Relaxed structures from a DFT study of Al(CH2CHCH2)I2 adsorbed on Al/Ir-terminated IrAl(110)

They can include metastable forms and reference structures, such as a clean host or a free molecule. Learned potentials proposed many of the starting structures, and made any amorphous part.

A slab (Al33C3H5I2Ir32), relaxed in rev-vdW-DF2 with the first 32 atoms held:
75
Lattice="10.4141 0 0 -3.4714 9.8185 0 0 0 25" pbc="T T F"
Ir 0.868 1.227 6
Al 3.471 1.227 6
Ir 6.075 1.227 6
Al 8.678 1.227 6
Al 0 3.682 6
Ir 2.603 3.682 6
Al 5.207 3.682 6
Ir 7.81 3.682 6
Ir -0.868 6.136 6
Al 1.736 6.136 6
Ir 4.339 6.136 6
Al 6.943 6.136 6
Al -1.736 8.591 6
Ir 0.868 8.591 6
Al 3.471 8.591 6
Ir 6.075 8.591 6
Al 0 0 8.126
Ir 2.603 0 8.126
Al 5.207 0 8.126
Ir 7.81 0 8.126
Ir -0.868 2.455 8.126
Al 1.736 2.455 8.126
Ir 4.339 2.455 8.126
Al 6.943 2.455 8.126
Al -1.736 4.909 8.126
Ir 0.868 4.909 8.126
Al 3.471 4.909 8.126
Ir 6.075 4.909 8.126
Ir -2.603 7.364 8.126
Al 0 7.364 8.126
Ir 2.603 7.364 8.126
Al 5.207 7.364 8.126
Ir 0.844 1.245 10.219
Ir 6.045 1.23 10.21
Ir 2.629 3.66 10.222
Ir 7.822 3.682 10.198
Ir 4.371 6.121 10.197
Ir -0.898 6.17 10.231
Ir 0.856 8.594 10.195
Ir 6.114 8.571 10.231
Al 3.464 1.224 10.286
Al 8.67 1.221 10.278
Al 0.007 3.693 10.282
Al 5.197 3.663 10.264
Al 1.754 6.144 10.258
Al 6.96 6.165 10.292
Al -1.738 8.593 10.305
Al 3.468 8.572 10.255
Ir 2.621 0.007 12.283
Ir 0.906 4.944 12.261
Ir 6.092 4.888 12.283
Ir 2.616 7.362 12.285
Ir 4.311 9.767 12.258
Ir -0.826 2.428 12.357
Al 6.964 2.417 12.352
Ir 4.345 2.461 12.39
Al -1.703 4.92 12.384
Al 6.913 9.816 12.414
Al 1.749 2.473 12.467
Al 3.493 4.96 12.5
Al 5.179 7.319 12.499
Al 0.057 7.373 12.474
Al 1.738 9.78 12.514
Ir -2.581 7.39 12.56
Al 6.495 4.541 14.601
C -2.622 8.301 14.614
H -1.767 8.985 14.689
H 6.841 8.754 14.923
I 8.88 2.935 14.995
C -2.417 6.944 14.958
H -1.379 6.613 15.071
I 4.586 2.655 15.205
C 6.986 6.125 15.698
H 6.061 6.703 15.866
H 7.408 5.839 16.675

A slab (Al33C3H5I2Ir32), relaxed in rev-vdW-DF2 with the first 32 atoms held:
75
Lattice="10.4141 0 0 -3.4714 9.8185 0 0 0 25" pbc="T T F"
Ir 0.868 1.227 6
Al 3.471 1.227 6
Ir 6.075 1.227 6
Al 8.678 1.227 6
Al 0 3.682 6
Ir 2.603 3.682 6
Al 5.207 3.682 6
Ir 7.81 3.682 6
Ir -0.868 6.136 6
Al 1.736 6.136 6
Ir 4.339 6.136 6
Al 6.943 6.136 6
Al -1.736 8.591 6
Ir 0.868 8.591 6
Al 3.471 8.591 6
Ir 6.075 8.591 6
Al 0 0 8.126
Ir 2.603 0 8.126
Al 5.207 0 8.126
Ir 7.81 0 8.126
Ir -0.868 2.455 8.126
Al 1.736 2.455 8.126
Ir 4.339 2.455 8.126
Al 6.943 2.455 8.126
Al -1.736 4.909 8.126
Ir 0.868 4.909 8.126
Al 3.471 4.909 8.126
Ir 6.075 4.909 8.126
Ir -2.603 7.364 8.126
Al 0 7.364 8.126
Ir 2.603 7.364 8.126
Al 5.207 7.364 8.126
Ir 0.827 1.245 10.231
Ir 6.05 1.244 10.219
Ir 2.608 3.671 10.197
Ir 7.843 3.652 10.232
Ir -0.842 6.112 10.197
Ir 4.327 6.164 10.21
Ir 0.897 8.575 10.222
Ir 6.068 8.601 10.195
Al 3.464 1.218 10.281
Al 8.676 1.229 10.305
Al -0.02 3.656 10.292
Al 5.21 3.692 10.278
Al 6.96 6.147 10.255
Al 1.75 6.152 10.264
Al -1.737 8.571 10.258
Al 3.472 8.599 10.286
Ir 0.894 4.901 12.283
Ir 6.114 4.953 12.258
Ir -2.598 7.352 12.285
Ir -0.888 9.771 12.261
Ir 4.338 9.8 12.283
Al 1.736 2.421 12.384
Ir 4.378 2.424 12.357
Al 6.936 2.483 12.415
Al 3.514 4.903 12.351
Ir 2.599 7.357 12.39
Al -1.702 4.952 12.5
Al -0.041 7.327 12.501
Al 5.243 7.375 12.514
Al 1.723 9.801 12.467
Al 6.952 9.762 12.474
Ir 9.53 2.425 12.558
C 8.668 2.167 14.62
Al 1.362 4.638 14.6
H 8.307 1.133 14.694
H 7.925 2.914 14.93
C -0.398 2.421 14.966
I 3.669 2.924 14.996
H 0.26 1.553 15.072
I 2.501 7.067 15.205
C 0.04 3.645 15.704
H -0.813 4.323 15.882
H 0.463 3.342 16.677

A slab (Al33C3H5I2Ir32), relaxed in rev-vdW-DF2 with the first 32 atoms held:
75
Lattice="10.4141 0 0 -3.4714 9.8185 0 0 0 25" pbc="T T F"
Ir 0.868 1.227 6
Al 3.471 1.227 6
Ir 6.075 1.227 6
Al 8.678 1.227 6
Al 0 3.682 6
Ir 2.603 3.682 6
Al 5.207 3.682 6
Ir 7.81 3.682 6
Ir -0.868 6.136 6
Al 1.736 6.136 6
Ir 4.339 6.136 6
Al 6.943 6.136 6
Al -1.736 8.591 6
Ir 0.868 8.591 6
Al 3.471 8.591 6
Ir 6.075 8.591 6
Al 0 0 8.126
Ir 2.603 0 8.126
Al 5.207 0 8.126
Ir 7.81 0 8.126
Ir -0.868 2.455 8.126
Al 1.736 2.455 8.126
Ir 4.339 2.455 8.126
Al 6.943 2.455 8.126
Al -1.736 4.909 8.126
Ir 0.868 4.909 8.126
Al 3.471 4.909 8.126
Ir 6.075 4.909 8.126
Ir -2.603 7.364 8.126
Al 0 7.364 8.126
Ir 2.603 7.364 8.126
Al 5.207 7.364 8.126
Ir 0.88 1.2 10.211
Ir 6.051 1.248 10.191
Ir 2.597 3.691 10.191
Ir 7.77 3.712 10.247
Ir -0.841 6.113 10.225
Ir 4.384 6.128 10.226
Ir 0.838 8.604 10.219
Ir 6.086 8.585 10.194
Al 3.454 1.204 10.255
Al 8.663 1.221 10.257
Al -0.006 3.671 10.286
Al 5.224 3.713 10.29
Al 1.743 6.145 10.278
Al 6.952 6.133 10.311
Al -1.738 8.577 10.289
Al 3.474 8.615 10.256
Ir 7.81 0.012 12.287
Ir 9.514 2.413 12.267
Ir 4.307 2.451 12.261
Ir -2.595 7.37 12.293
Ir 2.628 7.409 12.255
Ir 2.611 0.002 12.385
Al 1.697 2.457 12.363
Ir 0.848 4.941 12.363
Al 3.467 4.925 12.356
Al 5.253 0.037 12.493
Al 6.913 2.415 12.498
Al -1.726 4.894 12.456
Al 0.013 7.378 12.474
Al 5.204 7.415 12.456
Al 6.913 9.804 12.516
Ir 6.077 4.918 12.561
Al 3.983 2.72 14.595
C 5.744 5.74 14.613
C 6.325 4.461 14.837
H 6.376 6.62 14.776
H 4.701 5.885 14.918
H 7.41 4.448 15
I 1.694 4.503 15.003
I 2.742 0.331 15.192
C 5.565 3.387 15.596
H 6.197 2.489 15.72
H 5.359 3.771 16.611

A slab (Al33C3H5I2Ir32), relaxed in rev-vdW-DF2 with the first 32 atoms held:
75
Lattice="10.4141 0 0 -3.4714 9.8185 0 0 0 25" pbc="T T F"
Ir 0.868 1.227 6
Al 3.471 1.227 6
Ir 6.075 1.227 6
Al 8.678 1.227 6
Al 0 3.682 6
Ir 2.603 3.682 6
Al 5.207 3.682 6
Ir 7.81 3.682 6
Ir -0.868 6.136 6
Al 1.736 6.136 6
Ir 4.339 6.136 6
Al 6.943 6.136 6
Al -1.736 8.591 6
Ir 0.868 8.591 6
Al 3.471 8.591 6
Ir 6.075 8.591 6
Al 0 0 8.126
Ir 2.603 0 8.126
Al 5.207 0 8.126
Ir 7.81 0 8.126
Ir -0.868 2.455 8.126
Al 1.736 2.455 8.126
Ir 4.339 2.455 8.126
Al 6.943 2.455 8.126
Al -1.736 4.909 8.126
Ir 0.868 4.909 8.126
Al 3.471 4.909 8.126
Ir 6.075 4.909 8.126
Ir -2.603 7.364 8.126
Al 0 7.364 8.126
Ir 2.603 7.364 8.126
Al 5.207 7.364 8.126
Ir 0.9 1.199 10.231
Ir 6.104 1.222 10.215
Ir 2.581 3.696 10.215
Ir 7.819 3.676 10.195
Ir -0.852 6.108 10.216
Ir 4.317 6.152 10.19
Ir 0.84 8.612 10.212
Ir 6.052 8.61 10.221
Al 3.475 1.234 10.298
Al 8.686 1.233 10.297
Al -0.006 3.667 10.293
Al 5.214 3.698 10.252
Al 1.722 6.119 10.268
Al 6.932 6.129 10.256
Al -1.74 8.585 10.308
Al 3.482 8.608 10.268
Ir -0.856 2.438 12.297
Ir 4.371 2.516 12.262
Ir 6.08 4.91 12.28
Ir 7.771 7.316 12.277
Ir 2.586 7.359 12.282
Al 5.207 0.027 12.362
Al 1.756 2.472 12.398
Ir 0.853 4.923 12.39
Al -0.049 7.362 12.367
Ir 4.339 9.786 12.399
Al 6.945 9.793 12.44
Ir 2.639 0.006 12.487
Al 6.957 2.482 12.507
Al 3.517 4.943 12.499
Al 8.651 4.883 12.525
Al 5.187 7.308 12.511
C 2.013 0.358 14.569
Al 1.96 7.596 14.58
C -0.099 9.727 14.647
H 4.101 0.72 14.789
H 1.801 1.403 14.824
H -2.229 9.485 14.931
I 1.292 4.909 15.173
H -0.523 7.692 15.247
I 3.972 9.545 15.184
C 0.293 8.435 15.321
H 0.439 8.642 16.4

A slab (Al33C3H5I2Ir32), relaxed in rev-vdW-DF2 with the first 32 atoms held:
75
Lattice="10.4141 0 0 -3.4714 9.8185 0 0 0 25" pbc="T T F"
Ir 0.868 1.227 6
Al 3.471 1.227 6
Ir 6.075 1.227 6
Al 8.678 1.227 6
Al 0 3.682 6
Ir 2.603 3.682 6
Al 5.207 3.682 6
Ir 7.81 3.682 6
Ir -0.868 6.136 6
Al 1.736 6.136 6
Ir 4.339 6.136 6
Al 6.943 6.136 6
Al -1.736 8.591 6
Ir 0.868 8.591 6
Al 3.471 8.591 6
Ir 6.075 8.591 6
Al 0 0 8.126
Ir 2.603 0 8.126
Al 5.207 0 8.126
Ir 7.81 0 8.126
Ir -0.868 2.455 8.126
Al 1.736 2.455 8.126
Ir 4.339 2.455 8.126
Al 6.943 2.455 8.126
Al -1.736 4.909 8.126
Ir 0.868 4.909 8.126
Al 3.471 4.909 8.126
Ir 6.075 4.909 8.126
Ir -2.603 7.364 8.126
Al 0 7.364 8.126
Ir 2.603 7.364 8.126
Al 5.207 7.364 8.126
Ir 0.848 1.246 10.193
Ir 6.09 1.206 10.216
Ir 2.606 3.68 10.198
Ir 7.784 3.701 10.214
Ir -0.868 6.145 10.195
Ir 4.382 6.109 10.232
Ir 0.872 8.588 10.191
Ir 6.05 8.605 10.22
Al 3.455 1.22 10.255
Al 8.672 1.218 10.277
Al 0.018 3.705 10.261
Al 5.204 3.675 10.312
Al 1.742 6.137 10.259
Al 6.948 6.139 10.312
Al -1.736 8.608 10.263
Al 3.465 8.575 10.299
Ir 2.608 0.011 12.279
Ir 4.298 2.39 12.272
Ir -0.855 2.478 12.29
Ir 0.89 4.93 12.278
Ir 2.594 7.313 12.278
Ir -2.568 7.408 12.28
Al 6.939 2.448 12.378
Al -1.702 4.934 12.417
Al 5.216 7.351 12.435
Ir 4.375 9.805 12.38
Al 0.053 0.04 12.506
Al 3.458 4.863 12.454
Ir 6.107 4.876 12.483
Al 1.72 9.769 12.486
Al 1.71 2.439 12.649
Al 0.013 7.382 12.556
C 5.648 5.35 14.589
Al 9.186 2.819 14.68
C 6.497 4.2 14.664
H 5.949 3.256 14.8
H 4.593 5.228 14.859
H 6.073 6.3 14.934
I 7.74 0.402 15.122
H 8.326 5.201 15.247
C 7.857 4.2 15.309
I 0.889 2.654 16.136
H 7.703 3.999 16.389
